Relaxed crystal structures

Na2Zn3SnAs4 (Cm), relaxed in r2SCAN:
{"group": "Cm", "cell": {"a": 16.744, "b": 4.151, "c": 7.166, "beta": 115.3}, "sites": [["Na", "2a", 0, 0, 0], ["Na", "2a", 0.4879, 0, 0.4865], ["Zn", "2a", 0.1427, 0, 0.8012], ["Zn", "2a", 0.2875, 0, 0.6078], ["Zn", "2a", 0.6658, 0, 0.3526], ["Sn", "2a", 0.8046, 0, 0.1356], ["As", "2a", 0.1169, 0, 0.4482], ["As", "2a", 0.3635, 0, 1.0008], ["As", "2a", 0.6305, 0, 0.9712], ["As", "2a", 0.855, 0, 0.5349]]}

Na2Hg3SnBi4 (Cm), relaxed in r2SCAN:
{"group": "Cm", "cell": {"a": 18.391, "b": 4.85, "c": 8.088, "beta": 117.11}, "sites": [["Na", "2a", 0, 0, 0], ["Na", "2a", 0.5291, 0, 0.5305], ["Hg", "2a", 0.1222, 0, 0.7908], ["Hg", "2a", 0.3556, 0, 0.692], ["Hg", "2a", 0.7264, 0, 0.5152], ["Sn", "2a", 0.804, 0, 0.1264], ["Bi", "2a", 0.1326, 0, 0.4399], ["Bi", "2a", 0.3879, 0, 0.0841], ["Bi", "2a", 0.6299, 0, 1.0115], ["Bi", "2a", 0.8971, 0, 0.5363]]}

Na2Cd3SnBi4 (Cm), no spin, relaxed in r2SCAN:
{"group": "Cm", "cell": {"a": 17.988, "b": 4.788, "c": 8.213, "beta": 116.65}, "sites": [["Na", "2a", 0, 0, 0], ["Na", "2a", 0.4772, 0, 0.5366], ["Cd", "2a", 0.1601, 0, 0.8301], ["Cd", "2a", 0.2628, 0, 0.6116], ["Cd", "2a", 0.6517, 0, 0.3699], ["Sn", "2a", 0.8019, 0, 0.1685], ["Bi", "2a", 0.0738, 0, 0.4332], ["Bi", "2a", 0.3599, 0, 0.0308], ["Bi", "2a", 0.6186, 0, 0.981], ["Bi", "2a", 0.8511, 0, 0.5687]]}

Na2Hg3PbBi4 (P4/mmm), relaxed in r2SCAN:
{"group": "P4/mmm", "cell": {"a": 3.446, "c": 24.28}, "sites": [["Pb", "1a", 0, 0, 0], ["Bi", "2h", 0.5, 0.5, 0.1067], ["Na", "2g", 0, 0, 0.2082], ["Bi", "2h", 0.5, 0.5, 0.3074], ["Hg", "2g", 0, 0, 0.412], ["Hg", "1d", 0.5, 0.5, 0.5]]}

Na2Hg3PbBi4 (P4/mmm), relaxed in PBEsol:
{"group": "P4/mmm", "cell": {"a": 3.397, "c": 23.899}, "sites": [["Pb", "1a", 0, 0, 0], ["Bi", "2h", 0.5, 0.5, 0.1079], ["Na", "2g", 0, 0, 0.2114], ["Bi", "2h", 0.5, 0.5, 0.3139], ["Hg", "2g", 0, 0, 0.4147], ["Hg", "1d", 0.5, 0.5, 0.5]]}

Rb2Hg3PbBi4 (P4mm), relaxed in r2SCAN:
{"group": "P4mm", "cell": {"a": 5.309, "c": 12.66}, "sites": [["Bi", "2c", 0.5, 0, 0], ["Hg", "1b", 0.5, 0.5, 0.1257], ["Bi", "1b", 0.5, 0.5, 0.3526], ["Hg", "2c", 0.5, 0, 0.4718], ["Bi", "1a", 0, 0, 0.5926], ["Pb", "1a", 0, 0, 0.8561], ["Rb", "1a", 0, 0, 0.2455], ["Rb", "1b", 0.5, 0.5, 0.7103]]}

Cs2Hg3PbBi4 (P-4m2), relaxed in r2SCAN:
{"group": "P-4m2", "cell": {"a": 5.4, "c": 12.728}, "sites": [["Hg", "1a", 0, 0, 0], ["Hg", "1b", 0.5, 0.5, 0], ["Hg", "1c", 0.5, 0.5, 0.5], ["Pb", "1d", 0, 0, 0.5], ["Bi", "2g", 0, 0.5, 0.1145], ["Bi", "2g", 0, 0.5, 0.3671], ["Cs", "2g", 0, 0.5, 0.7596]]}

Cs2Cd3PbBi4 (P-4m2), relaxed in r2SCAN:
{"group": "P-4m2", "cell": {"a": 5.09, "c": 14.154}, "sites": [["Cd", "1a", 0, 0, 0], ["Cd", "1b", 0.5, 0.5, 0], ["Cd", "1c", 0.5, 0.5, 0.5], ["Pb", "1d", 0, 0, 0.5], ["Bi", "2g", 0, 0.5, 0.1172], ["Bi", "2g", 0, 0.5, 0.3722], ["Cs", "2g", 0, 0.5, 0.7606]]}

Li2Cd3PbBi4 (P4/mmm), relaxed in r2SCAN:
{"group": "P4/mmm", "cell": {"a": 3.265, "c": 24.954}, "sites": [["Pb", "1a", 0, 0, 0], ["Bi", "2g", 0, 0, 0.1306], ["Bi", "2g", 0, 0, 0.2605], ["Cd", "2h", 0.5, 0.5, 0.363], ["Li", "2g", 0, 0, 0.4324], ["Cd", "1d", 0.5, 0.5, 0.5]]}

Li2Hg3PbBi4 (P4/mmm), relaxed in r2SCAN:
{"group": "P4/mmm", "cell": {"a": 3.279, "c": 24.974}, "sites": [["Pb", "1a", 0, 0, 0], ["Bi", "2g", 0, 0, 0.1306], ["Bi", "2g", 0, 0, 0.258], ["Hg", "2h", 0.5, 0.5, 0.3648], ["Li", "2g", 0, 0, 0.4321], ["Hg", "1d", 0.5, 0.5, 0.5]]}

Li2Cd3SnSb4 (P4/mmm), relaxed in r2SCAN:
{"group": "P4/mmm", "cell": {"a": 3.077, "c": 25.854}, "sites": [["Sn", "1a", 0, 0, 0], ["Sb", "2g", 0, 0, 0.1198], ["Sb", "2g", 0, 0, 0.2395], ["Cd", "2h", 0.5, 0.5, 0.3463], ["Li", "2g", 0, 0, 0.4217], ["Cd", "1d", 0.5, 0.5, 0.5]]}
